Relaxed structures from a DFT study of interstitial F in SiC (P63mc); 4H polytype

They can include metastable forms, forms that only their symmetry keeps from distorting, and reference structures, such as a clean host or a free molecule. Many lattices were held, and may come from another functional. Learned potentials proposed many of the starting structures, and made any amorphous part.

A supercell with the defect (48 C, 1 F and 48 Si atoms, charge -1), relaxed in r2SCAN:
97
Lattice="9.2337 5.3311 0 -9.2337 5.3311 0 0 5.3311 10.0772" pbc="T T T"
Si -4.618 2.669 0.003
Si 4.618 2.669 0.003
Si -6.155 5.331 0.001
Si -3.077 5.332 0.005
Si 3.077 5.332 0.005
Si 6.155 5.331 0.001
Si -1.541 7.997 0.001
Si 1.541 7.997 0.001
Si 0 10.661 0.003
C -1.615 2.621 1.828
C 1.616 2.621 1.827
C 0 5.417 1.829
C -6.148 5.319 1.892
C -3.081 5.332 1.889
C 3.08 5.332 1.889
C 6.147 5.318 1.891
C -4.604 7.996 1.892
C -1.545 8.008 1.891
C 1.546 8.009 1.891
C 4.604 7.995 1.892
C -0.001 10.657 1.889
Si 0.001 1.798 2.521
Si -4.61 4.439 2.52
Si -1.519 4.43 2.521
Si 1.52 4.43 2.521
Si 4.611 4.439 2.52
Si -6.136 7.096 2.502
Si -3.072 7.103 2.52
Si 0.001 7.13 2.503
Si 3.074 7.104 2.52
Si 6.137 7.095 2.503
Si -1.538 9.778 2.52
Si 1.539 9.779 2.521
F 0.002 3.55 3.155
C -6.15 7.104 4.407
C -3.084 7.113 4.418
C 0.001 7.113 4.408
C 3.087 7.114 4.418
C 6.152 7.104 4.407
C -4.607 9.776 4.417
C -1.54 9.762 4.419
C 1.541 9.763 4.419
C 4.61 9.776 4.417
C -1.601 4.477 4.459
C 1.603 4.478 4.459
C 0.001 12.365 4.46
Si 0 5.336 5.043
Si -7.689 7.994 5.044
Si -4.621 8.002 5.033
Si -1.541 7.991 5.036
Si 1.542 7.992 5.036
Si 4.621 8.001 5.034
Si 7.69 7.994 5.045
Si -3.073 10.663 5.033
Si 3.073 10.663 5.033
Si -3.105 5.346 5.062
Si 3.107 5.347 5.062
Si 0 10.629 5.064
C -0.001 5.333 6.93
C -4.621 7.999 6.924
C -1.541 7.993 6.927
C 1.54 7.994 6.927
C 4.62 7.999 6.924
C -0.001 10.646 6.947
C -6.141 10.67 6.944
C -3.078 10.665 6.922
C 3.077 10.665 6.922
C 6.14 10.67 6.944
C -1.543 13.327 6.933
C 1.542 13.327 6.933
Si -1.543 6.216 7.557
Si 1.541 6.216 7.557
Si -6.155 8.89 7.561
Si -3.083 8.889 7.552
Si -0.002 8.877 7.571
Si 3.08 8.889 7.552
Si 6.153 8.89 7.561
Si -4.611 11.557 7.566
Si -1.542 11.55 7.557
Si 1.539 11.55 7.557
Si 4.609 11.557 7.566
Si -0.001 14.216 7.557
C -1.541 6.211 9.442
C 1.539 6.211 9.442
C -3.087 8.892 9.439
C 3.085 8.892 9.439
C -1.548 11.556 9.442
C 1.546 11.556 9.443
C -6.156 8.888 9.453
C -0.001 8.881 9.459
C 6.154 8.888 9.453
C -4.616 11.556 9.458
C 4.614 11.556 9.457
C -0.001 14.215 9.452
Si -1.556 7.986 10.063
Si 1.556 7.986 10.063
Si 0 10.679 10.062

A supercell with the defect (48 C, 1 F and 48 Si atoms, charge -1), relaxed in HSE06:
97
Lattice="9.2337 5.3311 0 -9.2337 5.3311 0 0 5.3311 10.0772" pbc="T T T"
Si -4.618 2.669 0.002
Si 4.618 2.669 0.003
Si -6.155 5.331 0.001
Si -3.077 5.332 0.005
Si 3.077 5.332 0.005
Si 6.155 5.331 0.001
Si -1.541 7.997 0
Si 1.541 7.998 0
Si 0 10.662 0.003
C -1.613 2.622 1.83
C 1.614 2.622 1.829
C 0 5.414 1.831
C -6.148 5.319 1.892
C -3.08 5.331 1.889
C 3.079 5.332 1.889
C 6.147 5.318 1.891
C -4.604 7.995 1.892
C -1.545 8.008 1.891
C 1.545 8.009 1.891
C 4.604 7.995 1.892
C -0.001 10.658 1.889
Si 0.001 1.799 2.522
Si -4.609 4.439 2.52
Si -1.518 4.429 2.522
Si 1.519 4.429 2.522
Si 4.61 4.439 2.52
Si -6.136 7.096 2.503
Si -3.072 7.103 2.52
Si 0.001 7.13 2.503
Si 3.074 7.104 2.52
Si 6.137 7.095 2.503
Si -1.538 9.779 2.52
Si 1.538 9.78 2.52
F 0.002 3.55 3.162
C -6.15 7.104 4.407
C -3.084 7.113 4.418
C 0.001 7.113 4.409
C 3.087 7.114 4.418
C 6.152 7.104 4.407
C -4.607 9.776 4.417
C -1.54 9.762 4.419
C 1.541 9.763 4.419
C 4.609 9.775 4.417
C -1.602 4.477 4.458
C 1.603 4.478 4.458
C 0.001 12.364 4.46
Si 0 5.335 5.042
Si -7.69 7.994 5.043
Si -4.621 8.002 5.033
Si -1.541 7.991 5.036
Si 1.542 7.991 5.036
Si 4.622 8.001 5.033
Si 7.69 7.994 5.043
Si -3.072 10.663 5.033
Si 3.073 10.663 5.033
Si -3.106 5.347 5.061
Si 3.107 5.347 5.061
Si 0 10.629 5.064
C -0.001 5.333 6.93
C -4.621 7.999 6.924
C -1.541 7.993 6.927
C 1.54 7.994 6.927
C 4.62 7.999 6.924
C -0.001 10.646 6.947
C -6.141 10.67 6.945
C -3.078 10.665 6.922
C 3.077 10.665 6.922
C 6.14 10.67 6.944
C -1.543 13.327 6.933
C 1.542 13.327 6.933
Si -1.543 6.216 7.557
Si 1.541 6.216 7.557
Si -6.155 8.89 7.561
Si -3.083 8.889 7.551
Si -0.001 8.877 7.571
Si 3.08 8.889 7.552
Si 6.153 8.89 7.561
Si -4.611 11.557 7.566
Si -1.542 11.55 7.557
Si 1.539 11.55 7.557
Si 4.609 11.558 7.566
Si -0.001 14.216 7.556
C -1.541 6.211 9.442
C 1.539 6.211 9.442
C -3.087 8.892 9.439
C 3.085 8.892 9.439
C -1.548 11.556 9.442
C 1.546 11.556 9.443
C -6.156 8.888 9.453
C -0.001 8.881 9.459
C 6.154 8.888 9.453
C -4.615 11.556 9.458
C 4.614 11.556 9.457
C -0.001 14.215 9.452
Si -1.556 7.987 10.062
Si 1.556 7.987 10.063
Si 0 10.679 10.062

A supercell with the defect (48 C, 1 F and 48 Si atoms, charge -1), relaxed in PBEsol:
97
Lattice="9.2337 5.3311 0 -9.2337 5.3311 0 0 5.3311 10.0772" pbc="T T T"
Si -4.618 2.669 0.003
Si 4.618 2.669 0.003
Si -6.155 5.332 0.001
Si -3.077 5.332 0.004
Si 3.078 5.332 0.004
Si 6.155 5.331 0.001
Si -1.541 7.997 0
Si 1.541 7.997 0
Si 0 10.661 0.002
C -1.612 2.623 1.83
C 1.613 2.622 1.829
C 0 5.413 1.831
C -6.149 5.318 1.892
C -3.082 5.332 1.888
C 3.081 5.333 1.889
C 6.147 5.317 1.891
C -4.604 7.996 1.893
C -1.546 8.007 1.891
C 1.546 8.009 1.891
C 4.604 7.996 1.892
C -0.001 10.656 1.888
Si 0.001 1.793 2.52
Si -4.61 4.439 2.521
Si -1.523 4.432 2.52
Si 1.525 4.433 2.52
Si 4.611 4.439 2.521
Si -6.136 7.095 2.503
Si -3.072 7.103 2.521
Si 0.001 7.13 2.504
Si 3.074 7.104 2.52
Si 6.137 7.095 2.504
Si -1.538 9.778 2.521
Si 1.539 9.779 2.521
F 0.002 3.55 3.174
C -6.15 7.104 4.406
C -3.085 7.113 4.418
C 0.001 7.113 4.408
C 3.088 7.114 4.418
C 6.153 7.104 4.406
C -4.606 9.776 4.417
C -1.54 9.761 4.418
C 1.541 9.762 4.418
C 4.609 9.776 4.416
C -1.604 4.479 4.458
C 1.606 4.479 4.458
C 0.001 12.361 4.46
Si 0.001 5.335 5.04
Si -7.69 7.995 5.041
Si -4.621 8.002 5.033
Si -1.541 7.99 5.036
Si 1.542 7.991 5.036
Si 4.623 8.002 5.033
Si 7.691 7.995 5.042
Si -3.072 10.663 5.033
Si 3.072 10.663 5.033
Si -3.109 5.348 5.063
Si 3.11 5.349 5.063
Si 0 10.625 5.066
C -0.001 5.332 6.928
C -4.622 7.999 6.924
C -1.542 7.993 6.927
C 1.54 7.993 6.927
C 4.62 7.999 6.924
C -0.001 10.645 6.948
C -6.14 10.671 6.946
C -3.078 10.665 6.921
C 3.077 10.665 6.921
C 6.139 10.67 6.946
C -1.543 13.327 6.932
C 1.542 13.327 6.932
Si -1.543 6.216 7.556
Si 1.54 6.216 7.556
Si -6.156 8.89 7.561
Si -3.083 8.889 7.551
Si -0.002 8.876 7.571
Si 3.08 8.889 7.551
Si 6.153 8.89 7.561
Si -4.61 11.558 7.567
Si -1.542 11.551 7.556
Si 1.539 11.551 7.556
Si 4.608 11.558 7.567
Si -0.001 14.216 7.556
C -1.541 6.211 9.442
C 1.538 6.211 9.442
C -3.087 8.892 9.438
C 3.085 8.892 9.439
C -1.548 11.555 9.442
C 1.547 11.556 9.442
C -6.156 8.888 9.453
C -0.001 8.881 9.459
C 6.154 8.887 9.453
C -4.616 11.557 9.458
C 4.614 11.557 9.458
C -0.001 14.214 9.451
Si -1.555 7.987 10.061
Si 1.555 7.987 10.062
Si 0 10.678 10.061

A supercell with the defect (48 C, 1 F and 48 Si atoms, charge -1), relaxed in RPBE:
97
Lattice="9.2337 5.3311 0 -9.2337 5.3311 0 0 5.3311 10.0772" pbc="T T T"
Si -4.618 2.67 0.003
Si 4.618 2.67 0.003
Si -6.155 5.332 0.001
Si -3.078 5.332 0.003
Si 3.078 5.333 0.004
Si 6.155 5.331 0.001
Si -1.541 7.997 0
Si 1.541 7.997 0
Si 0 10.66 0.002
C -1.614 2.622 1.829
C 1.615 2.621 1.828
C 0 5.415 1.83
C -6.149 5.318 1.892
C -3.083 5.333 1.888
C 3.083 5.334 1.888
C 6.147 5.317 1.891
C -4.604 7.996 1.893
C -1.546 8.007 1.891
C 1.546 8.009 1.891
C 4.604 7.996 1.892
C -0.001 10.654 1.887
Si 0.001 1.789 2.519
Si -4.611 4.439 2.521
Si -1.526 4.434 2.519
Si 1.528 4.434 2.519
Si 4.612 4.439 2.521
Si -6.136 7.095 2.503
Si -3.072 7.104 2.521
Si 0.001 7.13 2.504
Si 3.074 7.105 2.521
Si 6.136 7.095 2.504
Si -1.538 9.777 2.521
Si 1.539 9.778 2.521
F 0.002 3.55 3.174
C -6.151 7.104 4.406
C -3.085 7.114 4.418
C 0.001 7.112 4.408
C 3.088 7.115 4.418
C 6.153 7.104 4.406
C -4.606 9.777 4.416
C -1.54 9.761 4.418
C 1.541 9.762 4.418
C 4.608 9.776 4.416
C -1.606 4.48 4.46
C 1.608 4.481 4.46
C 0.001 12.359 4.462
Si 0 5.335 5.041
Si -7.69 7.994 5.042
Si -4.622 8.003 5.033
Si -1.541 7.99 5.036
Si 1.543 7.99 5.036
Si 4.623 8.002 5.033
Si 7.691 7.994 5.043
Si -3.071 10.663 5.033
Si 3.072 10.663 5.033
Si -3.11 5.349 5.064
Si 3.111 5.35 5.064
Si 0 10.624 5.066
C -0.001 5.332 6.929
C -4.622 7.999 6.924
C -1.542 7.993 6.927
C 1.54 7.993 6.927
C 4.62 7.999 6.924
C -0.001 10.645 6.949
C -6.14 10.671 6.947
C -3.078 10.665 6.921
C 3.077 10.665 6.922
C 6.138 10.67 6.946
C -1.543 13.327 6.933
C 1.542 13.327 6.932
Si -1.543 6.216 7.556
Si 1.541 6.216 7.556
Si -6.156 8.891 7.561
Si -3.083 8.889 7.551
Si -0.002 8.875 7.572
Si 3.08 8.889 7.551
Si 6.153 8.89 7.561
Si -4.61 11.559 7.567
Si -1.542 11.55 7.557
Si 1.539 11.55 7.557
Si 4.608 11.559 7.567
Si -0.001 14.216 7.556
C -1.54 6.21 9.442
C 1.538 6.21 9.442
C -3.087 8.892 9.438
C 3.085 8.893 9.438
C -1.548 11.555 9.442
C 1.547 11.556 9.442
C -6.156 8.888 9.453
C -0.001 8.881 9.46
C 6.154 8.888 9.453
C -4.616 11.557 9.458
C 4.614 11.557 9.458
C -0.001 14.214 9.451
Si -1.556 7.987 10.061
Si 1.556 7.987 10.061
Si 0 10.678 10.06
